Relaxed structures from a DFT study of atomic Cl adsorbed on Co/Si-terminated CoSi(100) precovered with 20.5 Co per nm²

They can include metastable forms and reference structures, such as a clean host or a free molecule. Learned potentials proposed many of the starting structures, and made any amorphous part.

A slab (ClCo72Si48, net moment 40.8 μB), relaxed in rev-vdW-DF2 with the first 48 atoms held:
121
Lattice="12.4992 0 0 -3.1248 9.3744 0 0 0 25" pbc="T T F"
Co 0 2.219 6
Co 6.25 2.219 6
Co 3.125 5.344 6
Co 9.374 5.344 6
Co 0 8.469 6
Co 6.25 8.469 6
Si 0.983 0 6.055
Si 7.232 0 6.055
Si 4.107 3.125 6.055
Si 10.357 3.125 6.055
Si 0.983 6.25 6.055
Si 7.232 6.25 6.055
Si 4.687 0.58 6.874
Si 10.937 0.58 6.874
Co 2.468 1.562 6.929
Co 8.718 1.562 6.929
Si 1.562 3.704 6.874
Si 7.812 3.704 6.874
Co -0.657 4.687 6.929
Co 5.593 4.687 6.929
Si -1.562 6.829 6.874
Si 4.687 6.829 6.874
Co 2.468 7.812 6.929
Co 8.718 7.812 6.929
Co 4.687 2.468 8.21
Co 10.937 2.468 8.21
Co 1.562 5.593 8.21
Co 7.812 5.593 8.21
Co -1.562 8.718 8.21
Co 4.687 8.718 8.21
Si 0.58 1.562 8.264
Si 6.829 1.562 8.264
Si 3.704 4.687 8.264
Si 9.954 4.687 8.264
Si 0.58 7.812 8.264
Si 6.829 7.812 8.264
Co 5.344 0 9.139
Co 11.594 0 9.139
Si 3.125 0.983 9.084
Si 9.374 0.983 9.084
Co 2.219 3.125 9.139
Co 8.469 3.125 9.139
Si 0 4.107 9.084
Si 6.25 4.107 9.084
Co -0.906 6.25 9.139
Co 5.344 6.25 9.139
Si 3.125 7.232 9.084
Si 9.374 7.232 9.084
Co 0.002 2.215 10.423
Co 6.255 2.214 10.423
Co 3.128 5.341 10.424
Co 9.381 5.341 10.425
Co 0.004 8.464 10.423
Co 6.25 8.463 10.425
Si 4.116 3.123 10.469
Si 10.364 3.125 10.475
Si 7.24 6.248 10.472
Si 0.992 6.252 10.477
Si -2.135 9.373 10.472
Si 4.112 9.369 10.477
Si 4.677 0.568 11.298
Si 10.923 0.573 11.294
Co 2.475 1.557 11.343
Co 8.726 1.555 11.348
Si 1.55 3.7 11.294
Si 7.805 3.696 11.296
Co -0.644 4.684 11.348
Co 5.609 4.684 11.342
Si -1.57 6.823 11.299
Si 4.672 6.821 11.307
Co 8.729 7.807 11.346
Co 2.484 7.803 11.36
Co 4.705 2.465 12.597
Co 10.956 2.462 12.609
Co 1.593 5.589 12.614
Co 7.842 5.587 12.606
Co -1.541 8.714 12.607
Co 4.704 8.71 12.618
Si 0.601 1.511 12.704
Si 6.848 1.508 12.704
Si 3.737 4.641 12.686
Si 9.985 4.638 12.71
Si 0.61 7.764 12.708
Si 6.851 7.756 12.702
Co 5.278 0.003 13.502
Co 2.166 3.13 13.496
Co 8.419 3.127 13.505
Co -0.953 6.262 13.514
Co 5.299 6.26 13.515
Co 8.405 9.372 13.499
Si 3.148 1.021 13.561
Si 9.401 1.013 13.564
Si 0.034 4.154 13.562
Si 6.281 4.151 13.552
Si 9.405 7.275 13.563
Si 3.157 7.294 13.654
Co 0.072 2.234 14.805
Co 6.333 2.234 14.805
Co 3.228 5.31 14.773
Co 9.455 5.362 14.812
Co 0.07 8.476 14.812
Co 6.295 8.451 14.811
Co 4.059 3.046 14.979
Co 10.318 3.072 14.995
Co 0.984 6.212 14.985
Co 7.185 6.174 15.003
Co -2.198 9.314 14.988
Co 4.057 9.321 14.967
Co 2.343 1.619 15.633
Co 8.618 1.618 15.622
Co 5.505 4.694 15.629
Co -0.755 4.769 15.617
Co 8.597 7.864 15.629
Co 4.669 0.805 15.689
Co 10.944 0.772 15.688
Co 1.574 3.913 15.689
Co 7.837 3.897 15.711
Co -1.556 7.042 15.713
Co 4.729 6.947 15.807
Co 2.33 7.924 15.779
Cl 3.503 7.381 17.609

A slab (ClCo72Si48, net moment 40.8 μB), relaxed in rev-vdW-DF2 with the first 48 atoms held:
121
Lattice="12.4992 0 0 -3.1248 9.3744 0 0 0 25" pbc="T T F"
Co 0 2.219 6
Co 6.25 2.219 6
Co 3.125 5.344 6
Co 9.374 5.344 6
Co 0 8.469 6
Co 6.25 8.469 6
Si 0.983 0 6.055
Si 7.232 0 6.055
Si 4.107 3.125 6.055
Si 10.357 3.125 6.055
Si 0.983 6.25 6.055
Si 7.232 6.25 6.055
Si 4.687 0.58 6.874
Si 10.937 0.58 6.874
Co 2.468 1.562 6.929
Co 8.718 1.562 6.929
Si 1.562 3.704 6.874
Si 7.812 3.704 6.874
Co -0.657 4.687 6.929
Co 5.593 4.687 6.929
Si -1.562 6.829 6.874
Si 4.687 6.829 6.874
Co 2.468 7.812 6.929
Co 8.718 7.812 6.929
Co 4.687 2.468 8.21
Co 10.937 2.468 8.21
Co 1.562 5.593 8.21
Co 7.812 5.593 8.21
Co -1.562 8.718 8.21
Co 4.687 8.718 8.21
Si 0.58 1.562 8.264
Si 6.829 1.562 8.264
Si 3.704 4.687 8.264
Si 9.954 4.687 8.264
Si 0.58 7.812 8.264
Si 6.829 7.812 8.264
Co 5.344 0 9.139
Co 11.594 0 9.139
Si 3.125 0.983 9.084
Si 9.374 0.983 9.084
Co 2.219 3.125 9.139
Co 8.469 3.125 9.139
Si 0 4.107 9.084
Si 6.25 4.107 9.084
Co -0.906 6.25 9.139
Co 5.344 6.25 9.139
Si 3.125 7.232 9.084
Si 9.374 7.232 9.084
Co 0.003 2.217 10.425
Co 6.255 2.216 10.425
Co 3.126 5.338 10.425
Co 9.379 5.339 10.423
Co 0.005 8.464 10.423
Co 6.251 8.465 10.424
Si 7.239 0.001 10.475
Si 4.115 3.124 10.472
Si 10.366 3.127 10.478
Si 0.987 6.245 10.477
Si 7.239 6.248 10.472
Si -2.134 9.373 10.468
Si 4.679 0.572 11.296
Si 10.925 0.576 11.294
Co 2.484 1.56 11.341
Co 8.731 1.56 11.349
Si 1.547 3.697 11.307
Si 7.804 3.699 11.299
Co 5.603 4.683 11.346
Si -1.573 6.819 11.299
Si 4.674 6.823 11.295
Co 2.476 7.805 11.348
Co 8.725 7.807 11.342
Co -0.641 4.678 11.359
Co 4.716 2.465 12.606
Co 10.966 2.467 12.615
Co 1.579 5.587 12.617
Co 7.832 5.59 12.607
Co -1.546 8.717 12.597
Co 4.705 8.713 12.61
Si 0.611 1.519 12.687
Si 6.858 1.515 12.709
Si 3.725 4.634 12.7
Si 9.982 4.642 12.707
Si 0.597 7.759 12.703
Si 6.849 7.762 12.703
Co 5.292 0.005 13.505
Co 11.539 0.006 13.495
Co 2.174 3.137 13.514
Co 8.42 3.138 13.514
Co 5.278 6.248 13.501
Co -0.976 6.255 13.501
Si 3.154 1.027 13.551
Si 9.407 1.03 13.562
Si 6.278 4.151 13.563
Si 3.148 7.264 13.564
Si 9.395 7.272 13.559
Si 0.03 4.172 13.651
Co 0.102 2.188 14.774
Co 6.329 2.237 14.812
Co 3.17 5.327 14.811
Co 9.445 5.355 14.816
Co 0.082 8.483 14.803
Co 6.321 8.482 14.805
Co 4.058 3.047 15.004
Co 10.353 3.088 14.986
Co 0.933 6.198 14.962
Co 7.176 6.187 14.988
Co -2.192 9.295 14.981
Co 4.066 9.321 14.995
Co 2.374 1.571 15.627
Co 8.618 1.643 15.618
Co 5.468 4.74 15.628
Co 2.364 7.871 15.623
Co 8.589 7.87 15.633
Co 4.708 0.774 15.71
Co 10.948 0.787 15.686
Co 7.813 3.917 15.711
Co 4.691 7.025 15.69
Co -1.583 7.056 15.691
Co 1.609 3.819 15.809
Co -0.792 4.798 15.775
Cl 0.371 4.249 17.608

A slab (ClCo72Si48, net moment 40.8 μB), relaxed in rev-vdW-DF2 with the first 48 atoms held:
121
Lattice="12.4992 0 0 -3.1248 9.3744 0 0 0 25" pbc="T T F"
Co 0 2.219 6
Co 6.25 2.219 6
Co 3.125 5.344 6
Co 9.374 5.344 6
Co 0 8.469 6
Co 6.25 8.469 6
Si 0.983 0 6.055
Si 7.232 0 6.055
Si 4.107 3.125 6.055
Si 10.357 3.125 6.055
Si 0.983 6.25 6.055
Si 7.232 6.25 6.055
Si 4.687 0.58 6.874
Si 10.937 0.58 6.874
Co 2.468 1.562 6.929
Co 8.718 1.562 6.929
Si 1.562 3.704 6.874
Si 7.812 3.704 6.874
Co -0.657 4.687 6.929
Co 5.593 4.687 6.929
Si -1.562 6.829 6.874
Si 4.687 6.829 6.874
Co 2.468 7.812 6.929
Co 8.718 7.812 6.929
Co 4.687 2.468 8.21
Co 10.937 2.468 8.21
Co 1.562 5.593 8.21
Co 7.812 5.593 8.21
Co -1.562 8.718 8.21
Co 4.687 8.718 8.21
Si 0.58 1.562 8.264
Si 6.829 1.562 8.264
Si 3.704 4.687 8.264
Si 9.954 4.687 8.264
Si 0.58 7.812 8.264
Si 6.829 7.812 8.264
Co 5.344 0 9.139
Co 11.594 0 9.139
Si 3.125 0.983 9.084
Si 9.374 0.983 9.084
Co 2.219 3.125 9.139
Co 8.469 3.125 9.139
Si 0 4.107 9.084
Si 6.25 4.107 9.084
Co -0.906 6.25 9.139
Co 5.344 6.25 9.139
Si 3.125 7.232 9.084
Si 9.374 7.232 9.084
Co 0.004 2.214 10.422
Co 6.25 2.213 10.425
Co 3.13 5.339 10.422
Co 9.376 5.34 10.423
Co 0.003 8.466 10.424
Co 6.256 8.466 10.425
Si 0.992 0.002 10.477
Si 7.24 -0.001 10.472
Si 4.112 3.119 10.476
Si 10.364 3.123 10.472
Si 0.991 6.248 10.469
Si 7.239 6.25 10.475
Si 4.672 0.572 11.307
Si 10.928 0.574 11.298
Co 8.728 1.558 11.346
Si 1.552 3.694 11.298
Si 7.798 3.697 11.294
Co -0.65 4.682 11.343
Co 5.601 4.68 11.348
Si -1.574 6.824 11.294
Si 4.68 6.821 11.296
Co 2.484 7.81 11.342
Co 8.73 7.809 11.348
Co 2.484 1.553 11.359
Co 4.704 2.46 12.617
Co 10.957 2.465 12.607
Co 1.579 5.59 12.597
Co 7.831 5.587 12.609
Co -1.532 8.715 12.614
Co 4.716 8.713 12.605
Si 0.608 1.515 12.706
Si 6.851 1.507 12.703
Si 3.722 4.633 12.701
Si 9.975 4.636 12.704
Si 0.612 7.767 12.688
Si 6.859 7.764 12.708
Co 5.298 0.011 13.516
Co 11.546 0.013 13.513
Co 2.151 3.129 13.5
Co 8.404 3.123 13.5
Co -0.959 6.255 13.495
Co 5.293 6.253 13.503
Si 3.155 1.045 13.65
Si 9.404 1.025 13.563
Si 0.022 4.146 13.561
Si 6.275 4.139 13.563
Si 3.156 7.275 13.551
Si 9.407 7.279 13.561
Co 0.072 2.224 14.812
Co 6.293 2.204 14.811
Co 3.208 5.355 14.802
Co 9.446 5.36 14.804
Co 0.101 8.439 14.773
Co 6.33 8.485 14.81
Co 4.056 3.072 14.963
Co 10.302 3.063 14.987
Co 0.934 6.171 14.979
Co 7.192 6.196 14.994
Co -2.144 9.336 14.984
Co 4.059 9.3 15.003
Co 8.595 1.615 15.627
Co -0.784 4.745 15.632
Co 5.492 4.744 15.622
Co 2.376 7.821 15.627
Co 8.619 7.894 15.616
Co 10.94 0.793 15.711
Co 1.541 3.93 15.688
Co 7.82 3.898 15.689
Co -1.55 7.036 15.688
Co 4.708 7.023 15.708
Co 4.735 0.694 15.811
Co 2.334 1.673 15.774
Cl 3.498 1.126 17.609

A slab (ClCo72Si48, net moment 40.9 μB), relaxed in rev-vdW-DF2 with the first 48 atoms held:
121
Lattice="12.4992 0 0 -3.1248 9.3744 0 0 0 25" pbc="T T F"
Co 0 2.219 6
Co 6.25 2.219 6
Co 3.125 5.344 6
Co 9.374 5.344 6
Co 0 8.469 6
Co 6.25 8.469 6
Si 0.983 0 6.055
Si 7.232 0 6.055
Si 4.107 3.125 6.055
Si 10.357 3.125 6.055
Si 0.983 6.25 6.055
Si 7.232 6.25 6.055
Si 4.687 0.58 6.874
Si 10.937 0.58 6.874
Co 2.468 1.562 6.929
Co 8.718 1.562 6.929
Si 1.562 3.704 6.874
Si 7.812 3.704 6.874
Co -0.657 4.687 6.929
Co 5.593 4.687 6.929
Si -1.562 6.829 6.874
Si 4.687 6.829 6.874
Co 2.468 7.812 6.929
Co 8.718 7.812 6.929
Co 4.687 2.468 8.21
Co 10.937 2.468 8.21
Co 1.562 5.593 8.21
Co 7.812 5.593 8.21
Co -1.562 8.718 8.21
Co 4.687 8.718 8.21
Si 0.58 1.562 8.264
Si 6.829 1.562 8.264
Si 3.704 4.687 8.264
Si 9.954 4.687 8.264
Si 0.58 7.812 8.264
Si 6.829 7.812 8.264
Co 5.344 0 9.139
Co 11.594 0 9.139
Si 3.125 0.983 9.084
Si 9.374 0.983 9.084
Co 2.219 3.125 9.139
Co 8.469 3.125 9.139
Si 0 4.107 9.084
Si 6.25 4.107 9.084
Co -0.906 6.25 9.139
Co 5.344 6.25 9.139
Si 3.125 7.232 9.084
Si 9.374 7.232 9.084
Co 0.004 2.214 10.424
Co 6.254 2.218 10.426
Co 3.128 5.34 10.424
Co 9.379 5.337 10.424
Co 0.002 8.466 10.424
Co 6.255 8.465 10.421
Si 7.24 0.003 10.471
Si 4.115 3.127 10.475
Si 10.364 3.121 10.472
Si 7.24 6.249 10.472
Si 0.989 6.25 10.473
Si -2.136 9.373 10.474
Si 4.677 0.577 11.296
Si 10.922 0.571 11.3
Co 2.481 1.559 11.345
Si 1.552 3.7 11.294
Si 7.803 3.696 11.307
Co -0.647 4.681 11.347
Si -1.574 6.821 11.296
Si 4.676 6.825 11.293
Co 2.475 7.811 11.344
Co 8.729 7.806 11.346
Co 8.728 1.562 11.353
Co 5.606 4.684 11.351
Co 4.707 2.468 12.612
Co 10.958 2.457 12.606
Co 1.581 5.592 12.607
Co 7.838 5.594 12.605
Co -1.541 8.712 12.609
Co 4.713 8.717 12.598
Si 0.605 1.509 12.699
Si 6.858 1.518 12.7
Si 3.728 4.643 12.704
Si 9.976 4.629 12.701
Si 0.603 7.764 12.707
Si 6.854 7.771 12.707
Co 5.291 0.014 13.503
Co 11.538 0.007 13.507
Co 2.166 3.131 13.5
Co 8.405 3.145 13.545
Co -0.964 6.249 13.504
Co 5.28 6.267 13.499
Si 3.15 1.025 13.564
Si 9.384 1.038 13.603
Si 0.034 4.147 13.56
Si 6.285 4.17 13.577
Si 3.154 7.286 13.555
Si 9.404 7.269 13.566
Co 0.095 2.227 14.806
Co 6.305 2.234 14.773
Co 9.434 5.329 14.797
Co 3.188 5.372 14.802
Co 0.077 8.481 14.813
Co 6.331 8.483 14.813
Co 10.355 3.041 14.945
Co 4.056 3.072 14.994
Co 0.933 6.2 14.996
Co 7.186 6.197 14.971
Co -2.19 9.311 14.993
Co 4.085 9.36 14.976
Co 2.36 1.614 15.633
Co -0.767 4.741 15.619
Co 5.445 4.784 15.623
Co 2.375 7.89 15.617
Co 8.611 7.853 15.631
Co 4.694 0.791 15.698
Co 10.973 0.76 15.713
Co 1.58 3.908 15.704
Co -1.558 7.02 15.696
Co 4.694 7.051 15.701
Co 8.646 1.627 15.764
Co 7.736 3.969 15.797
Cl 8.168 2.787 17.628

A slab (ClCo72Si48, net moment 40.7 μB), relaxed in rev-vdW-DF2 with the first 48 atoms held:
121
Lattice="12.4992 0 0 -3.1248 9.3744 0 0 0 25" pbc="T T F"
Co 0 2.219 6
Co 6.25 2.219 6
Co 3.125 5.344 6
Co 9.374 5.344 6
Co 0 8.469 6
Co 6.25 8.469 6
Si 0.983 0 6.055
Si 7.232 0 6.055
Si 4.107 3.125 6.055
Si 10.357 3.125 6.055
Si 0.983 6.25 6.055
Si 7.232 6.25 6.055
Si 4.687 0.58 6.874
Si 10.937 0.58 6.874
Co 2.468 1.562 6.929
Co 8.718 1.562 6.929
Si 1.562 3.704 6.874
Si 7.812 3.704 6.874
Co -0.657 4.687 6.929
Co 5.593 4.687 6.929
Si -1.562 6.829 6.874
Si 4.687 6.829 6.874
Co 2.468 7.812 6.929
Co 8.718 7.812 6.929
Co 4.687 2.468 8.21
Co 10.937 2.468 8.21
Co 1.562 5.593 8.21
Co 7.812 5.593 8.21
Co -1.562 8.718 8.21
Co 4.687 8.718 8.21
Si 0.58 1.562 8.264
Si 6.829 1.562 8.264
Si 3.704 4.687 8.264
Si 9.954 4.687 8.264
Si 0.58 7.812 8.264
Si 6.829 7.812 8.264
Co 5.344 0 9.139
Co 11.594 0 9.139
Si 3.125 0.983 9.084
Si 9.374 0.983 9.084
Co 2.219 3.125 9.139
Co 8.469 3.125 9.139
Si 0 4.107 9.084
Si 6.25 4.107 9.084
Co -0.906 6.25 9.139
Co 5.344 6.25 9.139
Si 3.125 7.232 9.084
Si 9.374 7.232 9.084
Co 0.003 2.215 10.423
Co 6.253 2.216 10.425
Co 3.131 5.342 10.426
Co 9.379 5.336 10.421
Co 0.005 8.465 10.423
Co 6.25 8.462 10.426
Si 0.99 0.001 10.472
Si 7.239 0 10.478
Si 4.114 3.128 10.476
Si 10.363 3.12 10.474
Si 0.993 6.25 10.473
Si 7.24 6.242 10.467
Si 4.676 0.574 11.297
Si 10.925 0.572 11.297
Co 2.476 1.559 11.344
Si 1.554 3.7 11.295
Si 7.801 3.69 11.301
Co -0.644 4.68 11.341
Si -1.57 6.821 11.291
Si 4.675 6.823 11.304
Co 8.732 7.802 11.339
Co 8.73 1.554 11.352
Co 5.599 4.687 11.355
Co 2.485 7.808 11.351
Co 4.708 2.467 12.608
Co 10.955 2.46 12.611
Co 1.591 5.591 12.608
Co 7.837 5.582 12.599
Co -1.542 8.714 12.605
Co 4.712 8.715 12.625
Si 0.603 1.517 12.707
Si 6.856 1.508 12.715
Si 3.732 4.647 12.731
Si 9.978 4.63 12.694
Si 0.607 7.762 12.699
Si 6.86 7.75 12.677
Co 5.279 0.011 13.504
Co 2.162 3.131 13.501
Co 8.418 3.119 13.513
Co -0.962 6.25 13.493
Co 5.298 6.267 13.53
Si 9.409 7.258 13.549
Co 8.43 9.371 13.492
Si 3.145 1.025 13.562
Si 9.404 1.031 13.596
Si 0.029 4.15 13.552
Si 6.28 4.152 13.565
Si 3.165 7.29 13.582
Co 6.359 8.437 14.739
Co 6.324 2.243 14.808
Co 0.069 2.254 14.812
Co 9.46 5.333 14.803
Co 3.221 5.399 14.842
Co 0.068 8.467 14.799
Co 10.285 3.036 15.018
Co 4.06 3.075 14.984
Co 7.215 6.147 14.994
Co 0.928 6.169 14.985
Co -2.183 9.313 14.994
Co 4.03 9.308 14.996
Co 2.335 1.64 15.626
Co -0.769 4.718 15.627
Co 5.475 4.759 15.634
Co 8.626 7.843 15.605
Co 2.301 7.854 15.627
Co 4.643 0.81 15.685
Co 11.007 0.75 15.688
Co 8.641 1.565 15.73
Co 1.586 3.921 15.702
Co 7.826 3.876 15.708
Co -1.544 7.015 15.696
Co 4.749 7.045 15.793
Cl 4.866 9.106 17.152
